Relaxed structures: Al0.25Ga0.75N/Al0.6875Ga0.3125N on AlN(0001)

Each layer is strained to the substrate's lattice, and an alloy is one quasirandom cell.

A superlattice of the two layers (Al23Ga25N48), relaxed in r2SCAN:
96
Lattice="6.204 0 0 -3.102 5.3728 0 0 0 30.741" pbc="T T T"
N 1.514 0.913 0.629
N -0.004 3.541 0.629
N 3.105 3.584 0.616
N 4.688 0.915 0.697
Al 0.007 1.798 1.303
Ga 3.094 1.793 1.3
Ga -1.548 4.477 1.306
Ga 1.548 4.468 1.307
N 0.002 1.833 3.205
N 3.101 1.795 3.237
N -1.519 4.458 3.262
N 1.52 4.457 3.256
Ga 1.546 0.901 3.894
Ga 4.659 0.898 3.893
Al 0.003 3.577 3.885
Ga 3.1 3.583 3.914
N 1.585 0.918 5.839
N 0.037 3.601 5.778
N 4.622 0.879 5.854
N 3.071 3.563 5.869
Ga 0 1.799 6.471
Al 3.107 1.791 6.474
Ga -1.54 4.475 6.472
Al 1.547 4.478 6.461
N 0.001 1.795 8.412
N 3.104 1.789 8.367
N -1.545 4.478 8.418
N 1.547 4.479 8.356
Ga 1.556 0.901 9.075
Ga 4.651 0.892 9.068
Ga 0.01 3.585 9.079
Ga 3.095 3.582 9.055
N 1.517 0.916 11.03
N 4.688 0.912 11.028
N 0.004 3.545 11.028
N 3.099 3.585 11.005
Al 0.001 1.794 11.668
Ga 3.102 1.79 11.671
Ga -1.548 4.478 11.676
Ga 1.549 4.478 11.689
N 0.001 1.831 13.569
N 3.101 1.79 13.611
N -1.517 4.461 13.626
N 1.517 4.459 13.643
Ga 1.542 0.898 14.272
Ga 4.662 0.903 14.27
Al -0.005 3.572 14.258
Ga 3.107 3.583 14.278
N 1.547 0.894 16.235
N 4.653 0.936 16.223
N -0.04 3.557 16.154
N 3.136 3.562 16.222
Al 0.002 1.798 16.823
Al 3.096 1.79 16.827
Al -1.546 4.474 16.823
Ga 1.54 4.469 16.822
N 0.033 1.815 18.712
N 3.067 1.81 18.711
N -1.548 4.475 18.724
N 1.546 4.437 18.764
Al 1.551 0.893 19.337
Al 3.108 3.579 19.344
Ga 4.651 0.901 19.361
Al -0.008 3.58 19.356
N 1.551 0.894 21.231
N -0.003 3.582 21.245
N 3.103 3.58 21.233
N 4.65 0.895 21.304
Al 0.007 1.792 21.849
Al -1.556 4.477 21.846
Al 3.093 1.796 21.857
Al 1.553 4.467 21.858
N 0.005 1.789 23.724
N 3.095 1.83 23.743
N -1.588 4.46 23.733
N 1.585 4.454 23.75
Ga 1.551 0.891 24.416
Ga 4.651 0.897 24.399
Ga -0.006 3.582 24.401
Al 3.106 3.58 24.397
N -0.037 3.562 26.348
N 3.141 3.561 26.293
N 1.552 0.892 26.373
N 4.653 0.934 26.354
Al 0.003 1.791 26.958
Al 3.099 1.797 26.953
Al -1.556 4.474 26.96
Ga 1.557 4.471 26.957
N 0.034 1.811 28.84
N 3.068 1.812 28.845
N 1.551 4.438 28.9
N -1.552 4.477 28.861
Al 1.548 0.895 29.472
Ga 4.657 0.903 29.495
Al -0.008 3.576 29.48
Al 3.109 3.58 29.478

A superlattice of the two layers (Al25Ga23N48), relaxed in r2SCAN:
96
Lattice="6.204 0 0 -3.102 5.3728 0 0 0 30.741" pbc="T T T"
N 0.001 1.83 0.628
N 3.1 1.794 0.601
N -1.52 4.456 0.622
N 1.519 4.455 0.617
Ga 1.552 0.895 1.284
Ga 4.65 0.892 1.284
Al 0.002 3.584 1.274
Ga 3.1 3.582 1.293
N 1.587 0.915 3.23
N 4.619 0.877 3.246
N 0.035 3.604 3.169
N 3.07 3.563 3.255
Ga 0 1.8 3.857
Al 3.106 1.792 3.866
Ga -1.542 4.475 3.867
Al 1.546 4.477 3.852
N 0.001 1.795 5.803
N 3.102 1.789 5.761
N -1.545 4.479 5.816
N 1.546 4.478 5.75
Ga 1.554 0.902 6.474
Ga 4.651 0.892 6.46
Ga 0.008 3.583 6.477
Ga 3.094 3.581 6.45
N 1.516 0.916 8.435
N 4.688 0.913 8.423
N 0.003 3.543 8.43
N 3.099 3.584 8.402
Al -0.002 1.793 9.077
Ga 3.105 1.791 9.073
Ga -1.55 4.476 9.08
Ga 1.55 4.479 9.084
N -0.004 1.829 10.984
N 3.104 1.792 11.016
N -1.521 4.456 11.04
N 1.519 4.46 11.038
Ga 1.544 0.899 11.673
Ga 4.657 0.898 11.689
Al 0.001 3.576 11.663
Ga 3.1 3.582 11.694
N 1.583 0.915 13.622
N 0.034 3.6 13.561
N 4.621 0.877 13.655
N 3.07 3.563 13.652
Ga 0.003 1.801 14.266
Al 3.101 1.793 14.263
Ga -1.543 4.473 14.267
Al 1.545 4.471 14.251
N 1.544 4.434 16.15
N 0.033 1.813 16.216
N 3.066 1.808 16.156
N -1.548 4.476 16.23
Al 1.557 0.896 16.814
Ga 4.644 0.888 16.811
Al 0.004 3.587 16.82
Al 3.094 3.579 16.796
N 1.555 0.896 18.707
N 0.003 3.586 18.714
N 3.097 3.58 18.694
N 4.648 0.892 18.764
Al 0.006 1.793 19.314
Al 3.095 1.798 19.328
Al -1.556 4.476 19.31
Al 1.554 4.469 19.334
N 0.004 1.79 21.194
N 3.097 1.831 21.217
N -1.588 4.459 21.203
N 1.585 4.455 21.227
Ga 1.551 0.892 21.885
Ga 4.652 0.899 21.877
Ga -0.007 3.582 21.877
Al 3.107 3.581 21.871
N 1.551 0.893 23.848
N 4.654 0.935 23.834
N -0.037 3.563 23.827
N 3.141 3.562 23.768
Al 0.005 1.792 24.439
Al 3.099 1.799 24.429
Al -1.557 4.475 24.438
Ga 1.559 4.47 24.435
N 0.036 1.812 26.326
N 3.067 1.816 26.322
N -1.554 4.476 26.341
N 1.554 4.437 26.379
Al 1.551 0.895 26.955
Ga 4.654 0.903 26.971
Al -0.007 3.58 26.961
Al 3.109 3.58 26.969
N 1.549 0.894 28.854
N 4.655 0.897 28.917
N -0.003 3.58 28.852
N 3.105 3.582 28.86
Al 0.006 1.797 29.479
Al 3.096 1.794 29.467
Al -1.549 4.476 29.469
Al 1.549 4.469 29.47
